Relaxed structures from a DFT study of Zr at the Σ5 (210)[001] symmetric tilt grain boundary in fcc Cu

They can include metastable forms and reference structures, such as a clean host or a free molecule. Learned potentials proposed many of the starting structures, and made any amorphous part.

A periodic cell (Cu179Zr), relaxed in r2SCAN with the first 30 atoms held:
180
Lattice="10.727 0 0 3.5757 7.9954 0 0 0 24.6857" pbc="T T T"
Cu 2.682 3.903 0
Cu 6.257 3.903 0
Cu 9.833 3.903 0
Cu 4.47 7.901 0
Cu 8.045 7.901 0
Cu 11.621 7.901 0
Cu 4.47 2.358 1.133
Cu 8.045 2.358 1.133
Cu 11.621 2.358 1.133
Cu 6.257 6.355 1.133
Cu 9.833 6.355 1.133
Cu 13.409 6.355 1.133
Cu 2.682 0.771 1.672
Cu 6.257 0.771 1.672
Cu 9.833 0.771 1.672
Cu 4.47 4.769 1.672
Cu 8.045 4.769 1.672
Cu 11.621 4.769 1.672
Cu 2.682 0.771 23.013
Cu 6.257 0.771 23.013
Cu 9.833 0.771 23.013
Cu 4.47 4.769 23.013
Cu 8.045 4.769 23.013
Cu 11.621 4.769 23.013
Cu 4.47 2.358 23.553
Cu 8.045 2.358 23.553
Cu 11.621 2.358 23.553
Cu 6.257 6.355 23.553
Cu 9.833 6.355 23.553
Cu 13.409 6.355 23.553
Cu 8.039 7.192 2.55
Cu 2.688 3.196 2.552
Cu 6.257 3.198 2.551
Cu 9.828 3.193 2.554
Cu 4.469 7.198 2.56
Cu 11.628 7.188 2.554
Cu 4.476 1.55 3.392
Cu 8.04 1.544 3.394
Cu 0.893 1.551 3.401
Cu 9.828 5.548 3.392
Cu 2.688 5.551 3.395
Cu 6.256 5.556 3.394
Cu 4.479 3.964 4.143
Cu 8.037 3.961 4.138
Cu 11.621 3.972 4.104
Cu 9.834 7.942 4.126
Cu 6.257 7.966 4.152
Cu 13.409 7.958 4.159
Cu 2.698 2.364 4.94
Cu 9.813 2.358 4.942
Cu 6.262 2.357 4.954
Cu 11.616 6.344 4.962
Cu 4.475 6.364 4.959
Cu 8.045 6.352 4.952
Cu 4.515 0.733 5.744
Cu 8.005 0.722 5.752
Cu 0.886 0.764 5.79
Cu 6.265 4.745 5.766
Cu 9.815 4.75 5.75
Cu 2.695 4.756 5.752
Cu 4.494 3.136 6.54
Cu 8.025 3.142 6.546
Cu 11.619 3.179 6.455
Cu 6.271 7.158 6.533
Cu 9.833 7.133 6.563
Cu 13.396 7.126 6.551
Cu 2.751 1.521 7.304
Cu 9.76 1.506 7.31
Cu 4.517 5.532 7.338
Cu 6.259 1.541 7.385
Cu 11.61 5.518 7.379
Cu 8.012 5.566 7.351
Cu 2.755 4.015 8.134
Cu 9.753 4.016 8.136
Cu 6.263 3.931 8.192
Cu 4.478 7.863 8.158
Cu 8.05 7.938 8.185
Cu 11.608 7.923 8.197
Cu 6.274 6.341 8.944
Cu 13.413 6.362 8.937
Cu 4.434 2.367 8.954
Cu 8.081 2.361 8.958
Zr 11.617 2.378 8.967
Cu 9.812 6.378 8.963
Cu 2.739 0.665 9.837
Cu 6.25 0.742 9.784
Cu 4.468 4.733 9.793
Cu 8.044 4.724 9.797
Cu 11.619 4.845 9.818
Cu 9.774 0.655 9.852
Cu 6.247 3.183 10.665
Cu 8.077 7.147 10.717
Cu 4.486 7.158 10.657
Cu 2.717 3.189 10.807
Cu 9.799 3.154 10.822
Cu 11.565 7.179 10.761
Cu 4.495 1.585 11.239
Cu 7.998 1.599 11.245
Cu 9.809 5.548 11.247
Cu 2.696 5.618 11.232
Cu 6.261 5.587 11.231
Cu 0.906 1.488 11.345
Cu 2.71 0.039 12.391
Cu 9.812 0.045 12.39
Cu 6.238 0.056 12.385
Cu 11.628 4.041 12.374
Cu 4.51 4.088 12.393
Cu 7.988 4.067 12.4
Cu 4.474 1.624 13.504
Cu 8.031 1.616 13.508
Cu 2.682 5.615 13.498
Cu 6.254 5.638 13.504
Cu 9.827 5.61 13.505
Cu 0.891 1.636 13.579
Cu 2.698 3.212 14.045
Cu 9.812 3.208 14.045
Cu 4.463 7.215 14.044
Cu 11.61 7.196 14.041
Cu 6.25 3.212 14.072
Cu 8.052 7.207 14.058
Cu 2.692 0.775 14.942
Cu 6.255 0.772 14.94
Cu 9.816 0.769 14.939
Cu 4.471 4.779 14.938
Cu 8.034 4.774 14.938
Cu 11.62 4.759 14.922
Cu 4.469 2.41 15.778
Cu 8.04 2.41 15.778
Cu 11.619 2.422 15.804
Cu 6.254 6.41 15.776
Cu 9.832 6.403 15.77
Cu 13.405 6.404 15.768
Cu 2.685 3.989 16.527
Cu 6.254 3.99 16.534
Cu 9.826 3.991 16.523
Cu 4.467 7.988 16.524
Cu 8.046 7.984 16.53
Cu 11.617 7.981 16.524
Cu 2.683 1.588 17.34
Cu 6.257 1.587 17.337
Cu 9.828 1.587 17.336
Cu 4.467 5.589 17.335
Cu 8.043 5.586 17.336
Cu 11.62 5.58 17.328
Cu 6.256 7.189 18.148
Cu 9.833 7.187 18.146
Cu 13.406 7.187 18.145
Cu 4.469 3.192 18.151
Cu 8.044 3.192 18.15
Cu 11.618 3.195 18.155
Cu 0.892 0.788 18.919
Cu 4.47 0.788 18.921
Cu 8.043 0.787 18.919
Cu 2.682 4.787 18.919
Cu 6.256 4.787 18.921
Cu 9.832 4.785 18.92
Cu 2.681 2.392 19.734
Cu 6.257 2.392 19.733
Cu 9.831 2.392 19.733
Cu 4.469 6.391 19.732
Cu 8.045 6.39 19.733
Cu 11.619 6.387 19.729
Cu 4.469 3.99 20.542
Cu 8.044 3.989 20.543
Cu 11.621 3.99 20.542
Cu 6.257 7.987 20.541
Cu 9.833 7.987 20.541
Cu 13.408 7.986 20.539
Cu 0.893 1.57 21.29
Cu 4.469 1.571 21.29
Cu 8.046 1.57 21.29
Cu 2.682 5.568 21.289
Cu 6.258 5.568 21.29
Cu 9.833 5.567 21.289
Cu 2.681 3.209 22.132
Cu 6.258 3.208 22.131
Cu 9.833 3.208 22.132
Cu 4.47 7.206 22.131
Cu 8.046 7.206 22.131
Cu 11.62 7.205 22.129

A slab (Cu179Zr), relaxed in r2SCAN with the first 30 atoms held:
180
Lattice="10.727 0 0 3.5757 7.9954 0 0 0 36.25" pbc="T T F"
Cu 2.678 0.809 16.051
Cu 6.254 0.809 16.051
Cu 9.829 0.809 16.051
Cu 4.466 4.806 16.051
Cu 8.042 4.806 16.051
Cu 11.617 4.806 16.051
Cu 4.466 2.399 16.594
Cu 8.042 2.399 16.594
Cu 11.617 2.399 16.594
Cu 6.254 6.396 16.594
Cu 9.829 6.396 16.594
Cu 13.405 6.396 16.594
Cu 2.678 3.949 17.728
Cu 6.254 3.949 17.728
Cu 9.829 3.949 17.728
Cu 4.466 7.947 17.728
Cu 8.042 7.947 17.728
Cu 11.617 7.947 17.728
Cu 4.466 2.401 18.861
Cu 8.042 2.401 18.861
Cu 11.617 2.401 18.861
Cu 6.254 6.399 18.861
Cu 9.829 6.399 18.861
Cu 13.405 6.399 18.861
Cu 2.678 0.811 19.405
Cu 6.254 0.811 19.405
Cu 9.829 0.811 19.405
Cu 4.466 4.809 19.405
Cu 8.042 4.809 19.405
Cu 11.617 4.809 19.405
Cu 1.039 1.45 6.391
Cu 7.906 1.461 6.401
Cu 4.441 1.665 6.487
Cu 2.689 5.611 6.483
Cu 6.256 5.597 6.478
Cu 9.801 5.928 6.454
Zr 9.833 3.276 6.772
Cu 2.605 3.208 7.122
Cu 6.312 3.188 7.126
Cu 4.486 7.148 7.174
Cu 11.681 7.197 7.189
Cu 7.942 7.255 7.165
Cu 9.858 0.771 7.84
Cu 6.208 0.76 7.931
Cu 4.469 4.739 7.891
Cu 8.028 4.858 7.924
Cu 11.624 4.856 7.927
Cu 2.684 0.808 7.984
Cu 8.057 2.411 8.717
Cu 11.597 2.425 8.725
Cu 4.466 2.425 8.767
Cu 6.224 6.42 8.789
Cu 9.817 6.437 8.8
Cu 13.442 6.412 8.792
Cu 2.672 3.998 9.549
Cu 6.261 3.998 9.544
Cu 9.825 4.008 9.504
Cu 0.886 0.034 9.571
Cu 4.453 0.013 9.59
Cu 8.052 0.019 9.553
Cu 6.259 1.599 10.348
Cu 9.826 1.609 10.316
Cu 2.672 1.613 10.372
Cu 4.468 5.587 10.351
Cu 8.037 5.601 10.358
Cu 11.618 5.608 10.353
Cu 8.048 3.2 11.144
Cu 4.468 3.199 11.155
Cu 11.606 3.208 11.15
Cu 6.244 7.199 11.171
Cu 9.832 7.208 11.177
Cu 13.41 7.2 11.163
Cu 8.052 0.807 11.946
Cu 2.677 4.798 11.946
Cu 6.255 4.799 11.946
Cu 9.827 4.804 11.944
Cu 0.88 0.81 11.956
Cu 4.464 0.808 11.964
Cu 6.26 2.41 12.748
Cu 9.828 2.412 12.743
Cu 2.671 2.415 12.757
Cu 4.464 6.408 12.76
Cu 8.041 6.412 12.759
Cu 11.617 6.407 12.757
Cu 2.673 0.015 13.572
Cu 6.259 0.016 13.572
Cu 9.828 0.013 13.57
Cu 4.468 4.009 13.561
Cu 8.043 4.011 13.559
Cu 11.613 4.012 13.564
Cu 0.887 1.6 14.328
Cu 4.467 1.601 14.326
Cu 8.043 1.6 14.325
Cu 2.678 5.595 14.324
Cu 6.254 5.593 14.325
Cu 9.828 5.596 14.327
Cu 2.678 3.24 15.16
Cu 6.256 3.238 15.159
Cu 9.828 3.237 15.157
Cu 4.465 7.236 15.164
Cu 8.041 7.237 15.163
Cu 11.618 7.235 15.162
Cu 2.678 3.241 20.294
Cu 6.254 3.241 20.295
Cu 9.829 3.241 20.294
Cu 4.466 7.239 20.294
Cu 8.042 7.239 20.295
Cu 11.617 7.239 20.293
Cu 0.889 1.602 21.133
Cu 4.466 1.602 21.134
Cu 8.041 1.602 21.134
Cu 2.677 5.6 21.133
Cu 6.254 5.601 21.134
Cu 9.829 5.6 21.133
Cu 2.677 0.019 21.886
Cu 6.252 0.019 21.886
Cu 9.828 0.018 21.885
Cu 4.464 4.017 21.885
Cu 8.041 4.016 21.886
Cu 11.616 4.016 21.886
Cu 2.676 2.418 22.703
Cu 6.252 2.418 22.704
Cu 9.827 2.418 22.703
Cu 4.463 6.415 22.703
Cu 8.04 6.416 22.704
Cu 11.614 6.416 22.703
Cu 0.887 0.81 23.508
Cu 4.463 0.811 23.509
Cu 8.039 0.811 23.509
Cu 2.675 4.808 23.508
Cu 6.251 4.808 23.508
Cu 9.827 4.808 23.508
Cu 4.463 3.211 24.292
Cu 8.04 3.211 24.293
Cu 11.615 3.211 24.293
Cu 6.251 7.209 24.292
Cu 9.827 7.209 24.293
Cu 13.403 7.209 24.292
Cu 2.675 1.608 25.104
Cu 6.251 1.607 25.104
Cu 9.827 1.608 25.104
Cu 4.463 5.605 25.104
Cu 8.039 5.605 25.104
Cu 11.614 5.606 25.104
Cu 0.886 0.004 25.906
Cu 4.462 0.004 25.907
Cu 8.038 0.005 25.907
Cu 2.675 4.002 25.905
Cu 6.25 4.002 25.905
Cu 9.826 4.002 25.906
Cu 4.461 2.417 26.695
Cu 8.037 2.417 26.695
Cu 11.613 2.417 26.696
Cu 6.249 6.415 26.695
Cu 9.825 6.415 26.695
Cu 13.401 6.415 26.695
Cu 2.673 0.821 27.491
Cu 6.249 0.821 27.491
Cu 9.825 0.822 27.491
Cu 4.461 4.819 27.49
Cu 8.037 4.819 27.49
Cu 11.612 4.819 27.49
Cu 2.673 3.187 28.345
Cu 6.248 3.187 28.345
Cu 9.824 3.187 28.345
Cu 4.461 7.184 28.346
Cu 8.036 7.184 28.346
Cu 11.612 7.184 28.346
Cu 0.885 1.606 29.091
Cu 4.461 1.605 29.09
Cu 8.036 1.605 29.091
Cu 2.673 5.603 29.091
Cu 6.248 5.603 29.09
Cu 9.824 5.603 29.091
Cu 2.673 0.024 29.769
Cu 6.248 0.024 29.769
Cu 9.824 0.024 29.769
Cu 4.46 4.022 29.769
Cu 8.036 4.022 29.768
Cu 11.612 4.022 29.768

A slab (Cu179Zr), relaxed in r2SCAN with the first 30 atoms held:
180
Lattice="10.727 0 0 3.5757 7.9954 0 0 0 36.25" pbc="T T F"
Cu 2.678 0.809 16.051
Cu 6.254 0.809 16.051
Cu 9.829 0.809 16.051
Cu 4.466 4.806 16.051
Cu 8.042 4.806 16.051
Cu 11.617 4.806 16.051
Cu 4.466 2.399 16.594
Cu 8.042 2.399 16.594
Cu 11.617 2.399 16.594
Cu 6.254 6.396 16.594
Cu 9.829 6.396 16.594
Cu 13.405 6.396 16.594
Cu 2.678 3.949 17.728
Cu 6.254 3.949 17.728
Cu 9.829 3.949 17.728
Cu 4.466 7.947 17.728
Cu 8.042 7.947 17.728
Cu 11.617 7.947 17.728
Cu 4.466 2.401 18.861
Cu 8.042 2.401 18.861
Cu 11.617 2.401 18.861
Cu 6.254 6.399 18.861
Cu 9.829 6.399 18.861
Cu 13.405 6.399 18.861
Cu 2.678 0.811 19.405
Cu 6.254 0.811 19.405
Cu 9.829 0.811 19.405
Cu 4.466 4.809 19.405
Cu 8.042 4.809 19.405
Cu 11.617 4.809 19.405
Cu 0.888 1.623 6.489
Cu 4.463 1.623 6.49
Cu 8.039 1.623 6.488
Cu 2.676 5.62 6.489
Cu 6.252 5.621 6.489
Cu 9.827 5.62 6.489
Cu 2.676 3.205 7.162
Cu 6.251 3.204 7.162
Cu 9.827 3.205 7.162
Cu 4.463 7.202 7.162
Cu 8.039 7.202 7.162
Cu 11.615 7.202 7.162
Cu 2.675 0.789 7.912
Cu 6.251 0.789 7.911
Cu 9.827 0.789 7.911
Cu 4.464 4.787 7.911
Cu 8.039 4.787 7.912
Cu 11.614 4.787 7.912
Cu 4.464 2.423 8.767
Cu 8.039 2.423 8.766
Cu 11.615 2.423 8.766
Cu 6.252 6.421 8.766
Cu 9.827 6.421 8.766
Cu 13.403 6.421 8.766
Cu 0.888 0.018 9.559
Cu 4.464 0.018 9.559
Cu 8.04 0.018 9.559
Cu 2.676 4.016 9.56
Cu 6.252 4.016 9.559
Cu 9.828 4.016 9.559
Cu 2.677 1.607 10.35
Cu 6.253 1.607 10.349
Cu 9.828 1.607 10.349
Cu 4.465 5.605 10.35
Cu 8.041 5.605 10.349
Cu 11.616 5.606 10.35
Cu 4.465 3.207 11.157
Cu 8.041 3.207 11.156
Cu 11.617 3.207 11.156
Cu 6.253 7.205 11.157
Cu 9.829 7.205 11.157
Cu 13.404 7.205 11.157
Cu 0.889 0.812 11.952
Cu 4.465 0.812 11.952
Cu 8.041 0.813 11.951
Cu 2.677 4.81 11.952
Cu 6.253 4.81 11.951
Cu 9.829 4.81 11.952
Cu 2.677 2.418 12.757
Cu 6.253 2.418 12.756
Cu 9.828 2.418 12.755
Cu 4.465 6.416 12.756
Cu 8.041 6.415 12.756
Cu 11.616 6.416 12.757
Cu 2.677 0.018 13.564
Cu 6.253 0.018 13.564
Cu 9.828 0.018 13.564
Cu 4.465 4.016 13.564
Cu 8.04 4.015 13.562
Cu 11.616 4.016 13.563
Cu 0.889 1.602 14.326
Cu 4.465 1.602 14.327
Cu 8.041 1.602 14.327
Cu 2.677 5.6 14.327
Cu 6.254 5.6 14.326
Cu 9.828 5.6 14.327
Cu 2.678 3.242 15.163
Cu 6.254 3.242 15.162
Cu 9.829 3.241 15.161
Cu 4.466 7.239 15.162
Cu 8.042 7.239 15.162
Cu 11.617 7.239 15.163
Cu 2.677 3.242 20.293
Cu 6.255 3.242 20.294
Cu 9.829 3.239 20.293
Cu 4.464 7.238 20.291
Cu 8.043 7.24 20.293
Cu 11.617 7.237 20.291
Cu 0.887 1.6 21.134
Cu 4.467 1.606 21.132
Cu 8.04 1.601 21.134
Cu 2.674 5.599 21.132
Cu 6.258 5.599 21.134
Cu 9.826 5.598 21.13
Cu 2.676 0.017 21.878
Cu 6.258 0.017 21.884
Cu 9.823 0.016 21.889
Cu 4.466 4.019 21.886
Cu 8.043 4.014 21.891
Cu 11.612 4.014 21.886
Cu 2.674 2.42 22.698
Cu 6.256 2.419 22.704
Cu 9.825 2.416 22.707
Cu 4.462 6.418 22.694
Cu 8.047 6.415 22.704
Cu 11.61 6.412 22.701
Cu 0.884 0.809 23.509
Cu 4.469 0.81 23.49
Cu 8.037 0.813 23.516
Cu 2.669 4.811 23.507
Cu 6.258 4.81 23.508
Cu 9.828 4.804 23.512
Cu 4.464 3.22 24.287
Cu 8.041 3.215 24.306
Cu 11.612 3.21 24.296
Cu 6.259 7.206 24.276
Cu 9.827 7.203 24.297
Cu 13.394 7.213 24.295
Cu 2.696 1.606 25.08
Cu 6.237 1.609 25.096
Cu 9.82 1.62 25.114
Cu 4.466 5.618 25.086
Cu 8.052 5.605 25.113
Cu 11.601 5.608 25.111
Cu 0.908 0.021 25.895
Cu 4.474 0.012 25.888
Cu 2.668 4.014 25.891
Cu 6.251 4.02 25.905
Cu 11.579 7.993 25.92
Cu 9.836 3.998 25.953
Cu 4.46 2.445 26.686
Cu 8.004 2.401 26.713
Cu 11.651 2.404 26.707
Cu 6.252 6.447 26.667
Cu 9.826 6.407 26.737
Cu 13.407 6.42 26.665
Cu 9.811 0.744 27.422
Cu 2.715 0.839 27.498
Cu 6.212 0.823 27.516
Cu 8.017 4.834 27.523
Cu 4.459 4.887 27.47
Cu 11.642 4.895 27.544
Cu 6.208 3.243 28.327
Cu 2.695 3.288 28.307
Cu 8.037 7.192 28.301
Cu 4.511 7.324 28.379
Cu 11.577 7.257 28.448
Zr 9.854 3.084 28.643
Cu 6.19 5.675 29.048
Cu 4.427 1.677 29.105
Cu 2.755 5.798 29.068
Cu 9.808 5.665 29.21
Cu 1.224 1.644 29.307
Cu 7.775 1.604 29.256
Cu 9.861 0.351 29.761
Cu 4.436 4.102 29.775
Cu 6.055 0.021 29.883
Cu 7.819 4.121 29.923
Cu 11.864 4.202 29.927
Cu 6.432 7.948 29.876

A slab (Cu180Zr), relaxed in r2SCAN with the first 30 atoms held:
181
Lattice="10.727 0 0 3.5757 7.9954 0 0 0 36.25" pbc="T T F"
Cu 2.678 0.809 16.051
Cu 6.254 0.809 16.051
Cu 9.829 0.809 16.051
Cu 4.466 4.806 16.051
Cu 8.042 4.806 16.051
Cu 11.617 4.806 16.051
Cu 4.466 2.399 16.594
Cu 8.042 2.399 16.594
Cu 11.617 2.399 16.594
Cu 6.254 6.396 16.594
Cu 9.829 6.396 16.594
Cu 13.405 6.396 16.594
Cu 2.678 3.949 17.728
Cu 6.254 3.949 17.728
Cu 9.829 3.949 17.728
Cu 4.466 7.947 17.728
Cu 8.042 7.947 17.728
Cu 11.617 7.947 17.728
Cu 4.466 2.401 18.861
Cu 8.042 2.401 18.861
Cu 11.617 2.401 18.861
Cu 6.254 6.399 18.861
Cu 9.829 6.399 18.861
Cu 13.405 6.399 18.861
Cu 2.678 0.811 19.405
Cu 6.254 0.811 19.405
Cu 9.829 0.811 19.405
Cu 4.466 4.809 19.405
Cu 8.042 4.809 19.405
Cu 11.617 4.809 19.405
Cu 0.888 1.622 6.49
Cu 4.464 1.623 6.488
Cu 8.039 1.622 6.488
Cu 2.675 5.619 6.489
Cu 6.252 5.619 6.488
Cu 9.827 5.62 6.489
Cu 2.676 3.204 7.162
Cu 6.252 3.204 7.162
Cu 9.826 3.204 7.162
Cu 4.463 7.201 7.162
Cu 8.039 7.201 7.162
Cu 11.614 7.201 7.163
Cu 2.676 0.788 7.911
Cu 6.251 0.788 7.91
Cu 9.826 0.788 7.911
Cu 4.464 4.786 7.911
Cu 8.039 4.786 7.911
Cu 11.614 4.786 7.912
Cu 4.464 2.422 8.765
Cu 8.039 2.422 8.765
Cu 11.615 2.422 8.766
Cu 6.252 6.42 8.765
Cu 9.827 6.42 8.767
Cu 13.403 6.42 8.766
Cu 0.888 0.018 9.559
Cu 4.464 0.018 9.559
Cu 8.04 0.017 9.56
Cu 2.677 4.015 9.559
Cu 6.252 4.015 9.559
Cu 9.827 4.015 9.559
Cu 2.677 1.607 10.349
Cu 6.253 1.606 10.348
Cu 9.828 1.607 10.349
Cu 4.465 5.604 10.35
Cu 8.04 5.604 10.349
Cu 11.616 5.604 10.35
Cu 4.465 3.206 11.156
Cu 8.041 3.206 11.157
Cu 11.617 3.206 11.156
Cu 6.253 7.204 11.157
Cu 9.829 7.204 11.158
Cu 13.405 7.204 11.157
Cu 0.889 0.812 11.951
Cu 4.465 0.811 11.952
Cu 8.04 0.811 11.952
Cu 2.677 4.809 11.952
Cu 6.253 4.809 11.952
Cu 9.828 4.809 11.952
Cu 2.678 2.417 12.755
Cu 6.253 2.417 12.754
Cu 9.828 2.417 12.756
Cu 4.465 6.415 12.757
Cu 8.04 6.414 12.756
Cu 11.616 6.415 12.756
Cu 2.677 0.018 13.563
Cu 6.253 0.017 13.565
Cu 9.828 0.017 13.564
Cu 4.465 4.015 13.563
Cu 8.041 4.015 13.563
Cu 11.616 4.015 13.563
Cu 0.89 1.602 14.326
Cu 4.466 1.602 14.327
Cu 8.04 1.602 14.327
Cu 2.677 5.599 14.327
Cu 6.253 5.599 14.327
Cu 9.829 5.599 14.327
Cu 2.678 3.241 15.161
Cu 6.254 3.241 15.16
Cu 9.829 3.241 15.161
Cu 4.466 7.239 15.163
Cu 8.041 7.239 15.162
Cu 11.617 7.239 15.162
Cu 2.678 3.241 20.292
Cu 6.254 3.242 20.288
Cu 9.829 3.241 20.291
Cu 4.466 7.24 20.291
Cu 8.042 7.24 20.29
Cu 11.617 7.239 20.292
Cu 0.889 1.601 21.134
Cu 4.466 1.6 21.134
Cu 8.042 1.603 21.135
Cu 2.679 5.6 21.131
Cu 6.253 5.599 21.13
Cu 9.829 5.598 21.132
Cu 2.678 0.017 21.885
Cu 6.253 0.019 21.888
Cu 9.829 0.019 21.884
Cu 4.465 4.014 21.887
Cu 8.042 4.014 21.888
Cu 11.616 4.015 21.885
Cu 2.677 2.415 22.701
Cu 6.252 2.417 22.696
Cu 9.829 2.418 22.704
Cu 4.465 6.416 22.697
Cu 8.04 6.416 22.695
Cu 11.615 6.416 22.697
Cu 0.89 0.808 23.512
Cu 4.462 0.808 23.514
Cu 8.04 0.811 23.51
Cu 2.674 4.805 23.501
Cu 6.256 4.804 23.5
Cu 9.827 4.808 23.509
Cu 4.464 3.205 24.293
Cu 8.04 3.206 24.299
Cu 11.616 3.211 24.293
Cu 6.251 7.203 24.291
Cu 9.827 7.21 24.293
Cu 13.404 7.21 24.287
Cu 2.675 1.605 25.105
Cu 6.249 1.604 25.104
Cu 9.832 1.607 25.106
Cu 4.463 5.602 25.085
Cu 8.04 5.609 25.096
Cu 11.617 5.612 25.095
Cu 0.894 0.001 25.911
Cu 4.458 0.006 25.911
Cu 8.041 0.015 25.906
Cu 2.682 4.001 25.896
Cu 6.243 4.004 25.888
Cu 9.832 4.005 25.905
Cu 4.455 2.408 26.707
Cu 8.04 2.408 26.706
Cu 11.623 2.412 26.696
Cu 6.236 6.403 26.692
Cu 9.825 6.43 26.688
Cu 13.419 6.418 26.675
Cu 2.672 0.814 27.501
Cu 6.243 0.808 27.544
Cu 9.837 0.812 27.493
Cu 4.449 4.834 27.492
Cu 8.034 4.82 27.469
Cu 11.634 4.834 27.462
Cu 2.65 3.208 28.331
Cu 6.248 3.241 28.258
Cu 9.854 3.175 28.313
Cu 8.031 7.18 28.34
Cu 11.618 7.202 28.331
Cu 4.466 7.188 28.375
Cu 9.837 5.561 29.032
Cu 0.897 1.602 29.108
Cu 8.07 1.635 29.148
Cu 2.661 5.624 29.093
Cu 6.256 5.601 29.127
Cu 4.421 1.63 29.152
Cu 2.708 0.016 29.8
Cu 9.798 0.032 29.791
Cu 4.421 4.036 29.79
Cu 8.094 4.039 29.793
Cu 11.6 4.046 29.765
Zr 9.822 7.943 30.151
Cu 6.252 2.594 30.533
